Relaxed surfaces of SrNiO3 (P63/mmc)

Miller indices refer to the conventional cell with roughly a = 5.3 Å, c = 4.7 Å. A slab's termination, or an adsorbate's site, needn't be the most stable one. Unless it was free, the lattice is the bulk crystal's, which may come from another functional.

A (21-32) slab (16 Ni, 48 O and 16 Sr atoms), relaxed in r2SCAN+U with the first 32 atoms held:
80
Lattice="7.166 0 0 0.9097 11.7189 0 0 0 26.2672" pbc="T T F"
Ni 2.019 4.782 11.014
Ni 2.474 10.641 11.014
Sr 6.384 3.008 11.25
O 3.256 8.961 11.179
O 3.734 4.17 11.396
O 7.925 10.111 11.503
O 2.17 6.389 11.938
O 5.451 0.611 12.045
Sr 2.801 1.774 12.192
O 6.839 7.54 12.263
Ni 0 0 12.427
Ni 0.455 5.859 12.427
O 1.237 4.179 12.591
Sr 5.275 9.945 12.663
O 2.625 11.108 12.809
O 5.906 5.33 12.916
O 0.151 1.608 13.351
O 4.342 7.549 13.458
Sr 1.692 8.711 13.605
O 4.82 2.758 13.676
Ni 5.602 1.078 13.84
Ni 6.057 6.937 13.84
O 7.294 11.117 14.004
Sr 3.256 5.164 14.075
O 0.606 6.326 14.222
O 3.887 0.548 14.329
O 6.208 8.545 14.764
O 2.323 2.767 14.871
Sr 6.839 3.929 15.017
O 3.711 9.695 15.089
Ni 4.038 2.156 15.253
Ni 4.493 8.015 15.253
O 7.361 8.207 7.59
O 3.423 3.07 7.807
O 6.792 6.957 8.037
Ni 5.165 2.546 8.131
Ni 5.609 8.422 8.131
O 4.965 10.156 8.055
O 6.862 1.998 8.284
Sr 0.558 4.466 8.296
Sr 2.061 1.012 8.703
O 3.924 7.971 8.71
O 5.339 4.232 9.093
O 2.322 10.221 9.223
O 2.746 5.361 9.427
Ni 3.604 3.679 9.548
Ni 4.068 9.574 9.566
Sr 6.633 11.43 9.584
O 4.361 1.943 9.748
Sr 1.299 7.901 9.869
O 5.805 8.927 9.99
O 1.849 3.167 10.089
O 4.183 11.206 10.54
O 7.454 5.406 10.627
Sr 4.762 6.538 10.719
O 0.761 0.619 10.848
O 5.296 6.318 15.419
Sr 1.295 0.399 15.548
O 5.769 1.531 15.64
O 2.784 7.451 15.727
O 4.208 3.77 16.178
O 1.162 9.729 16.277
Sr 5.668 10.755 16.398
O 1.695 4.995 16.519
Ni 2.453 3.258 16.719
Sr 7.5 7.226 16.684
Ni 2.898 9.082 16.701
O 3.311 1.576 16.84
O 4.645 8.435 17.044
O 0.717 2.706 17.174
Sr 3.996 5.925 17.564
O 3.042 10.685 17.558
Sr 5.498 2.471 17.971
O 6.361 4.94 17.983
Ni 0.892 4.391 18.136
Ni 1.358 10.234 18.136
O 2.002 8.5 18.213
O 7.341 11.699 18.23
O 2.634 3.867 18.46
O 6.771 10.449 18.677

A (10-12) slab (10 Ni, 30 O and 10 Sr atoms), relaxed in r2SCAN+U with the first 18 atoms held:
50
Lattice="5.3792 0 0 0 10.451 0 0 0 25.3019" pbc="T T F"
O 2.69 5.969 10.945
Sr 0 6.074 10.892
O 1.243 0.104 11.271
O 4.136 0.104 11.271
O 1.446 4.049 11.921
O 3.933 4.049 11.921
O 0 8.635 12.246
Sr 2.69 8.53 12.299
Ni 0 0 12.651
Ni 2.69 5.226 12.651
Sr 2.69 1.921 13.003
O 0 1.816 13.056
O 1.446 6.402 13.381
O 3.933 6.402 13.381
O 1.243 10.347 14.031
O 4.136 10.347 14.031
Sr 0 4.377 14.41
O 2.69 4.482 14.356
O 1.974 1.763 7.356
O 3.405 1.763 7.356
O 0 6.778 7.859
Ni 2.69 3.139 8.319
Ni 0 8.4 8.36
Sr 2.69 6.417 8.451
O 0 10.235 8.859
Sr 2.69 0.044 9.097
O 1.459 4.293 9.161
O 3.92 4.293 9.161
O 1.302 8.275 9.712
O 4.077 8.275 9.712
O 2.69 2.318 10.174
Sr 0 2.405 10.328
Ni 2.69 4.135 10.517
Ni 0 9.406 10.5
Ni 0 1.045 14.802
Ni 2.69 6.316 14.784
Sr 0 8.046 14.974
O 2.69 8.133 15.128
O 1.302 2.176 15.59
O 4.077 2.176 15.59
O 1.459 6.158 16.141
O 3.92 6.158 16.141
Sr 2.69 10.407 16.205
O 0 0.216 16.443
Ni 0 2.052 16.942
Sr 2.69 4.034 16.851
Ni 2.69 7.312 16.983
O 0 3.673 17.443
O 1.974 8.688 17.945
O 3.405 8.688 17.945

A (11-21) slab (20 Ni, 60 O and 20 Sr atoms), relaxed in r2SCAN+U with the first 32 atoms held:
100
Lattice="7.166 0 0 -2.2184 14.1594 0 0 0 27.093" pbc="T T F"
Ni 0 0 11.793
Ni -1.109 7.08 11.793
O 5.451 0.523 12.289
O 4.342 7.603 12.289
Sr 2.801 1.691 12.377
O 5.906 5.32 12.377
Sr 1.692 8.771 12.377
O 4.797 12.4 12.377
O 1.237 4.128 12.466
O 0.128 11.208 12.466
Ni 0.455 5.742 12.962
Ni -0.654 12.821 12.962
O 0.782 0.275 13.458
Sr 6.384 2.713 13.546
O 2.17 6.163 13.546
O -0.327 7.355 13.458
Sr 5.275 9.792 13.546
O 1.061 13.243 13.546
O 3.734 3.881 13.635
O 2.625 10.96 13.635
Ni 2.019 4.403 14.131
Ni 0.91 11.483 14.131
O 0.304 4.926 14.627
O -0.805 12.006 14.627
O 1.868 2.644 14.716
Sr 4.82 6.094 14.716
O 0.759 9.723 14.716
Sr 3.711 13.174 14.716
O 4.365 1.452 14.804
O 3.256 8.531 14.804
Ni 3.583 3.065 15.3
Ni 2.474 10.145 15.3
O 0.7 4.33 7.749
O 3.12 2.301 7.835
O 1.891 9.644 7.804
Sr 2.462 14.048 8.048
Ni 2.459 4.033 8.217
Ni 1.179 11.229 8.258
O 1.278 5.472 8.416
O 0.315 12.807 8.377
O 2.925 11.698 8.799
O 5.735 2.057 8.936
O 4.143 4.368 8.893
O 4.613 9.361 8.971
Sr 1.446 0.862 9.15
Sr 0.407 7.927 9.076
Ni 3.99 2.646 9.43
Ni 2.861 9.87 9.371
O 1.055 10.376 9.919
O 2.284 3.165 10.015
Sr -0.39 4.254 10.044
O 2.714 8.118 10.017
O 3.862 0.839 10.093
O 5.305 6.827 10.13
O 4.187 13.845 10.095
Sr -1.374 11.35 10.171
Ni 5.591 1.312 10.612
Ni 4.463 8.459 10.57
O 4.826 2.917 11.104
O 3.677 10.098 11.082
O 0.139 1.751 11.196
Sr 3.336 5.354 11.2
O -0.968 8.847 11.186
O 0.62 6.548 11.277
Sr 2.258 12.366 11.321
O -0.502 13.633 11.29
O 2.798 4.682 15.797
Sr 1.056 7.206 15.756
O 1.684 11.771 15.799
Sr 2.398 0.094 15.92
O 5.3 3.471 15.9
O 4.182 10.57 15.904
O 6.881 1.176 15.988
O 5.738 8.271 15.993
Ni 5.163 1.704 16.503
Ni 4.043 8.781 16.505
O 3.423 2.282 16.957
Sr 0.776 3.372 17.028
O 2.319 9.359 16.994
O 2.832 14.068 17.033
O -0.714 5.81 17.139
O 3.89 7.004 17.055
Sr -0.398 10.351 17.097
O -1.723 12.834 17.202
Ni 6.773 0.369 17.687
Ni 5.684 7.427 17.728
Sr 4.169 4.58 17.997
Sr 3.154 11.816 17.99
O 6.004 1.99 18.105
O 0.219 8.063 18.113
O 1.328 0.752 18.188
O 4.749 9.035 18.185
O 1.734 5.3 18.635
O 0.673 12.225 18.68
Ni -0.014 5.737 18.814
Ni -0.947 13.204 18.828
Sr 2.471 7.663 18.929
O 5.5 6.389 19.263
O 4.519 13.566 19.281
O -0.385 11.54 19.381

A (10-13) slab (28 Ni, 84 O and 28 Sr atoms), relaxed in r2SCAN+U with the first 50 atoms held:
140
Lattice="10.7584 0 0 2.6896 14.7558 0 0 0 25.8633" pbc="T T F"
O 3.933 14.456 11.293
O 6.826 14.456 11.293
O 9.312 14.456 11.293
O 12.205 14.456 11.293
Ni 5.379 10.344 11.437
Ni 10.758 10.344 11.437
O 1.446 6.231 11.58
O 3.933 6.231 11.58
O 6.826 6.231 11.58
O 9.312 6.231 11.58
O 5.379 12.083 12.097
O 10.758 12.083 12.097
Sr 2.69 12.194 12.06
Sr 8.069 12.194 12.06
Ni 5.379 0.76 12.184
Ni 10.758 0.76 12.184
Sr 5.379 4.081 12.309
Sr 10.758 4.081 12.309
O 2.69 4.192 12.271
O 8.069 4.192 12.271
O 4.136 10.044 12.788
O 6.622 10.044 12.788
O 9.515 10.044 12.788
O 12.001 10.044 12.788
Ni 2.69 5.931 12.932
Ni 8.069 5.931 12.932
O 1.243 1.819 13.075
O 4.136 1.819 13.075
O 6.622 1.819 13.075
O 9.515 1.819 13.075
O 2.69 7.671 13.592
O 8.069 7.671 13.592
Sr 5.379 7.782 13.554
Sr 10.758 7.782 13.554
Ni 5.379 11.103 13.679
Ni 10.758 11.103 13.679
Sr 5.379 14.424 13.804
Sr 10.758 14.424 13.804
O 2.69 14.536 13.766
O 8.069 14.536 13.766
O 1.446 5.631 14.283
O 3.933 5.631 14.283
O 6.826 5.631 14.283
O 9.312 5.631 14.283
Ni 5.379 1.519 14.426
Ni 10.758 1.519 14.426
O 4.136 12.163 14.57
O 6.622 12.163 14.57
O 9.515 12.163 14.57
O 12.001 12.163 14.57
O 1.851 3.505 7.194
O 8.096 3.139 7.464
Ni 2.74 13.966 7.757
O 6.031 8.409 7.948
O 10.06 8.431 7.947
O 4.599 8.429 7.982
O 11.492 8.429 7.96
Sr 5.619 2.371 8.162
Sr 10.529 2.555 8.174
Ni 2.501 4.556 8.318
Ni 8.045 4.593 8.342
O 9.548 0.206 8.449
O 1.222 0.324 8.484
O 6.826 0.514 8.843
O 4.052 0.58 8.769
O 2.666 6.236 9.136
Ni 5.352 9.625 9.145
Ni 10.767 9.626 9.143
O 8.047 6.299 9.162
O 2.742 12.941 9.309
Sr 5.361 6.442 9.403
Sr 10.729 6.464 9.401
O 3.883 4.186 9.549
Sr 5.628 13.107 9.545
O 8.083 13.053 9.462
Sr 10.556 13.084 9.572
O 1.379 4.192 9.742
O 6.768 4.222 9.683
O 9.342 4.225 9.685
Ni 5.401 0.045 9.892
Ni 2.698 14.711 9.929
O 4.148 10.649 10.11
O 6.596 10.639 10.083
O 9.533 10.635 10.087
O 11.984 10.648 10.096
O 10.74 1.747 10.591
Sr 2.788 1.838 10.615
Ni 2.679 5.19 10.642
Ni 8.06 5.211 10.644
O 5.389 1.873 10.713
Sr 7.988 1.858 10.772
O 5.372 8.583 10.773
O 10.762 8.582 10.752
Sr 8.064 8.646 10.974
Sr 2.684 8.669 11.014
Sr 2.695 3.193 14.849
Sr 8.073 3.217 14.889
O 5.376 3.28 15.111
O 10.765 3.279 15.09
Sr 8.149 10.005 15.092
Ni 2.7 6.673 15.221
Ni 8.077 6.652 15.22
Sr 2.591 10.024 15.249
O 10.748 9.989 15.15
O 5.398 10.116 15.272
O 1.232 1.214 15.754
O 4.154 1.215 15.767
O 6.604 1.227 15.777
O 9.541 1.224 15.78
Ni 5.371 11.907 15.935
Ni 10.737 11.817 15.972
O 4 7.671 16.121
O 6.795 7.638 16.179
O 9.37 7.641 16.18
O 1.497 7.677 16.314
Sr 8.271 13.535 16.292
Sr 13.199 13.512 16.318
O 10.745 13.565 16.401
Sr 5.408 5.399 16.462
Sr 10.777 5.421 16.46
O 5.327 13.678 16.554
Ni 5.37 2.236 16.72
Ni 10.785 2.238 16.719
O 2.713 5.627 16.727
O 8.09 5.564 16.701
O 9.311 11.349 17.02
O 12.086 11.283 17.094
O 4.157 11.539 17.379
O 6.59 11.657 17.414
Ni 2.878 7.306 17.546
Ni 8.093 7.27 17.521
Sr 5.608 9.307 17.689
Sr 10.519 9.492 17.701
O 0.78 3.434 17.881
O 4.645 3.434 17.903
O 6.078 3.432 17.916
O 10.106 3.454 17.915
Ni 5.329 12.653 18.107
O 8.041 8.724 18.4
O 3.528 8.358 18.669

A (11-22) slab (12 Ni, 36 O and 12 Sr atoms), relaxed in r2SCAN+U with the first 26 atoms held:
60
Lattice="7.166 0 0 0 9.317 0 0 0 26.1965" pbc="T T F"
Ni 5.602 0 11.321
O 3.887 0.718 11.254
O 0.304 3.941 11.254
Ni 2.019 4.659 11.321
O 3.734 5.376 11.388
O 0.151 8.599 11.388
O 6.384 1.435 12.21
O 2.801 3.223 12.21
Sr 6.384 6.211 12.21
Sr 2.801 7.764 12.21
O 1.868 5.376 13.031
O 5.451 8.599 13.031
Ni 0 0 13.098
Ni 3.583 4.659 13.098
O 1.715 0.718 13.165
O 5.298 3.941 13.165
Sr 4.365 1.553 13.987
Sr 0.782 3.106 13.987
O 4.365 6.094 13.987
O 0.782 7.882 13.987
O 7.015 0.718 14.808
O 3.432 3.941 14.808
Ni 1.564 0 14.875
Ni 5.147 4.659 14.875
O 6.862 5.376 14.942
O 3.279 8.599 14.942
O 1.785 7.216 7.452
Ni 2.694 8.652 7.497
O 4.199 0.174 7.635
O 6.973 3.51 8.251
O 5.694 4.133 8.308
O 6.004 5.408 9
Sr 3.473 6.194 9.042
Sr 7.105 7.988 8.97
O 2.243 9.25 9.119
Ni 0.6 4.768 9.304
Ni 4.058 0.431 9.39
O 2.265 3.988 9.599
O 5.851 0.818 9.689
O 1.307 6.147 10.384
O 4.985 7.721 10.5
Sr 1.382 1.677 10.671
Sr 5.101 3.071 10.733
Sr 2.201 6.336 15.526
Sr 5.648 7.729 15.463
O 5.764 3.063 15.696
O 2.276 1.489 15.812
O 4.898 5.476 16.508
O 1.318 8.647 16.598
Ni 6.691 5.09 16.806
Ni 2.983 0.11 16.892
O 1.34 4.591 17.077
O 4.745 0.75 17.197
Sr 0.11 1.535 17.155
Sr 3.644 3.329 17.226
O 3.777 8.169 17.946
O 5.055 8.792 17.888
O 6.55 4.833 18.562
O 1.798 2.557 18.744
Ni 0.889 3.993 18.7

A (10-13) slab (14 Ni, 42 O and 14 Sr atoms), relaxed in r2SCAN+U with the first 25 atoms held:
70
Lattice="5.3792 0 0 2.6896 14.7558 0 0 0 25.7764" pbc="T T F"
O 3.933 14.456 11.293
O 6.826 14.456 11.293
Ni 5.379 10.344 11.437
O 1.446 6.231 11.58
O 3.933 6.231 11.58
O 5.379 12.083 12.097
Sr 2.69 12.194 12.06
Ni 5.379 0.76 12.184
Sr 5.379 4.081 12.309
O 2.69 4.192 12.271
O 4.136 10.044 12.788
O 6.622 10.044 12.788
Ni 2.69 5.931 12.932
O 1.243 1.819 13.075
O 4.136 1.819 13.075
O 2.69 7.671 13.592
Sr 5.379 7.782 13.554
Ni 5.379 11.103 13.679
Sr 5.379 14.424 13.804
O 2.69 14.536 13.766
O 1.446 5.631 14.283
O 3.933 5.631 14.283
Ni 5.379 1.519 14.426
O 4.136 12.163 14.57
O 6.622 12.163 14.57
O 2.69 3.024 7.586
Ni 2.69 14.015 7.726
O 4.663 8.461 7.952
O 6.096 8.461 7.952
Sr 5.379 2.597 8.244
Ni 2.69 4.531 8.371
O 1.299 0.338 8.588
O 4.08 0.338 8.588
O 2.69 6.26 9.143
Ni 5.379 9.665 9.13
O 2.69 13.045 9.167
Sr 5.379 6.49 9.421
O 1.389 4.199 9.714
O 3.99 4.199 9.714
Sr 5.379 13.032 9.692
Ni 5.379 0.027 9.908
O 4.149 10.686 10.094
O 6.61 10.686 10.094
O 5.379 1.765 10.594
Ni 2.69 5.209 10.648
Sr 2.69 1.904 10.693
O 5.379 8.599 10.756
Sr 2.69 8.686 11.039
Sr 2.69 3.237 14.912
O 5.379 3.283 15.109
Ni 2.69 6.66 15.22
O 5.379 10.032 15.179
Sr 2.69 10.09 15.32
O 1.221 1.238 15.769
O 4.158 1.238 15.769
Ni 5.379 11.89 15.976
O 1.42 7.649 16.214
O 3.959 7.649 16.214
Sr 2.69 13.425 16.45
O 5.379 13.621 16.36
Sr 5.379 5.425 16.472
Ni 5.379 2.251 16.711
O 2.69 5.584 16.709
O 4.055 11.406 17.117
O 6.704 11.406 17.117
Ni 2.69 7.315 17.52
Sr 5.379 9.521 17.749
O 0.716 3.448 17.901
O 4.663 3.448 17.901
O 2.69 8.709 18.443

A (10-11) slab (8 Ni, 24 O and 8 Sr atoms), relaxed in r2SCAN+U with the first 15 atoms held:
40
Lattice="5.3792 0 0 2.6896 6.6422 0 0 0 28.6826" pbc="T T F"
Sr 2.69 1.933 12.723
O 5.379 1.85 12.807
Ni 0 0 13
O 2.69 4.792 13.193
Sr 5.379 4.709 13.276
O 1.243 0.34 14.341
O 4.136 0.34 14.341
Ni 5.379 1.687 14.66
O 1.243 3.035 14.978
O 4.136 3.035 14.978
Sr 2.69 5.308 16.043
O 5.379 5.225 16.127
Ni 5.379 3.375 16.32
O 5.379 1.524 16.513
Sr 2.69 1.442 16.597
O 2.696 0.031 7.416
Ni 2.69 1.603 7.915
O 1.467 2.925 8.306
O 3.913 2.923 8.306
Sr 5.381 4.927 9.144
O 2.692 5.13 9.489
Ni 2.69 3.27 9.628
O 2.689 1.358 9.712
Sr 5.38 1.428 10.082
O 3.935 3.583 10.99
O 6.826 3.583 10.989
Ni 2.691 4.953 11.321
O 3.925 6.311 11.659
O 6.835 6.311 11.658
O 4.109 3.698 17.63
O 6.605 3.706 17.677
Ni 5.365 5.047 18.014
O 4.096 6.364 18.234
O 6.57 6.392 18.447
Sr 5.273 1.836 19.187
O 2.557 1.879 19.546
Ni 2.349 0.104 19.712
Sr 2.629 4.629 19.701
O 5.244 4.808 19.842
O 0.883 0.142 20.687

A (20-23) slab (16 Ni, 48 O and 16 Sr atoms), relaxed in r2SCAN+U with the first 31 atoms held:
80
Lattice="5.3792 0 0 2.6896 16.8814 0 0 0 25.3738" pbc="T T F"
O 5.379 1.852 10.663
Ni 5.379 11.697 11.141
O 2.69 4.66 11.62
Sr 5.379 4.563 11.685
O 4.136 12.955 11.718
O 6.622 12.955 11.718
Ni 2.69 6.512 11.794
O 1.243 0.07 11.87
O 4.136 0.07 11.87
Sr 5.379 8.462 11.903
O 2.69 8.365 11.969
Ni 5.379 1.328 12.448
O 5.379 11.173 12.926
O 1.243 2.586 13.025
O 4.136 2.586 13.025
Sr 2.69 11.075 12.992
Ni 5.379 13.025 13.101
O 1.446 6.582 13.177
O 3.933 6.582 13.177
Sr 2.69 14.974 13.21
O 5.379 14.877 13.276
Ni 2.69 7.84 13.754
O 5.379 0.803 14.233
Sr 2.69 0.706 14.299
O 3.933 9.098 14.332
O 6.826 9.098 14.332
Ni 5.379 2.656 14.407
Sr 2.69 4.605 14.516
O 4.136 13.095 14.483
O 6.622 13.095 14.483
O 5.379 4.508 14.582
O 2.686 2.303 7.481
O 3.402 14.187 7.551
O 7.356 14.187 7.552
Ni 2.689 3.973 7.785
O 2.69 5.865 8.036
Sr 5.38 2.038 8.145
O 3.984 10.348 8.053
O 6.774 10.348 8.052
Sr 5.379 6.26 8.416
Ni 2.69 15.61 8.422
O 1.379 4.016 9.128
O 3.999 4.015 9.128
Ni 5.379 10.317 9.078
Sr 2.689 12.205 9.113
O 3.921 16.856 9.09
O 6.838 16.856 9.09
O 5.379 8.488 9.196
Sr 2.689 8.671 9.329
O 5.379 12.285 9.413
Ni 2.689 5.214 9.793
O 2.69 15.019 10.22
Sr 5.379 14.86 10.333
O 1.447 6.423 10.427
O 3.932 6.422 10.428
Ni 2.69 16.865 10.465
Sr 2.69 1.904 10.62
O 4.13 10.464 10.634
O 6.628 10.464 10.633
Ni 5.379 14.329 15.108
O 2.69 7.288 15.512
Sr 5.379 10.894 15.565
Sr 5.379 7.294 15.749
O 4.07 15.541 15.727
O 6.689 15.541 15.727
O 1.232 2.69 15.787
O 4.148 2.69 15.787
Ni 2.69 9.105 15.772
O 2.69 11.05 16.257
Ni 5.379 3.939 16.44
Sr 2.69 13.533 16.466
Sr 5.379 0.663 16.745
O 5.379 13.693 16.88
O 4.078 9.195 17.085
O 6.68 9.195 17.085
Ni 5.379 15.594 17.124
O 4.661 5.389 17.28
O 6.097 5.39 17.281
O 2.69 0.389 17.396
Ni 2.689 10.13 17.766

A (20-23) slab (16 Ni, 48 O and 16 Sr atoms), relaxed in r2SCAN+U with the first 30 atoms held:
80
Lattice="5.3792 0 0 2.6896 16.8814 0 0 0 25.8523" pbc="T T F"
Ni 5.379 1.328 11.042
O 5.379 11.173 11.521
O 1.243 2.586 11.62
O 4.136 2.586 11.62
Sr 2.69 11.075 11.587
Ni 5.379 13.025 11.696
O 1.446 6.582 11.772
O 3.933 6.582 11.772
Sr 2.69 14.974 11.804
O 5.379 14.877 11.87
Ni 2.69 7.84 12.349
O 5.379 0.803 12.827
Sr 2.69 0.706 12.893
O 3.933 9.098 12.926
O 6.826 9.098 12.926
Ni 5.379 2.656 13.002
Sr 2.69 4.605 13.111
O 4.136 13.095 13.078
O 6.622 13.095 13.078
O 5.379 4.508 13.177
Ni 5.379 14.353 13.655
O 2.69 7.316 14.134
Sr 5.379 7.219 14.2
O 4.136 15.611 14.233
O 6.622 15.611 14.233
Ni 2.69 9.168 14.309
O 1.243 2.726 14.385
O 4.136 2.726 14.385
Sr 5.379 11.118 14.418
O 2.69 11.02 14.483
O 1.925 3.839 7.49
O 3.351 3.856 7.462
Ni 5.322 10.622 7.675
O 5.345 12.422 7.875
O 3.665 0.071 8.029
Ni 2.654 5.283 8.361
Sr 2.615 12.685 8.355
O 6.537 10.526 8.919
O 2.648 15.082 8.854
O 3.917 6.44 9.007
O 1.412 6.452 9.032
Ni 7.79 16.86 9.044
Sr 2.666 2.027 9.2
O 4.003 10.542 9.17
O 5.271 1.866 9.288
Sr 5.3 15.134 9.277
Ni 5.312 11.735 9.706
O 2.669 4.642 10.044
O 4.101 12.978 10.334
O 6.614 12.97 10.314
O 1.216 0.09 10.365
Sr 5.359 4.737 10.415
Ni 2.675 6.557 10.359
O 4.127 0.065 10.548
Sr 5.339 8.499 10.488
O 2.674 8.375 10.594
Ni 5.379 3.98 15.015
O 5.38 13.834 15.405
Sr 5.379 0.424 15.492
O 1.283 5.217 15.648
O 4.097 5.217 15.649
O 3.971 9.133 15.628
O 6.789 9.133 15.628
Ni 5.379 15.635 15.641
O 2.69 0.669 15.929
Sr 2.691 13.532 16.008
Ni 2.69 10.407 16.364
Sr 2.69 3.129 16.498
O 5.379 3.44 16.787
Sr 2.69 7.305 16.779
O 3.988 11.575 16.782
O 6.772 11.576 16.783
Ni 5.38 5.313 17.018
O 4.165 15.719 17.019
O 6.593 15.719 17.019
O 5.38 6.981 17.454
Ni 2.69 0.072 17.644
Sr 5.38 9.8 17.732
O 2.69 9.468 17.944
O 2.69 1.546 18.405
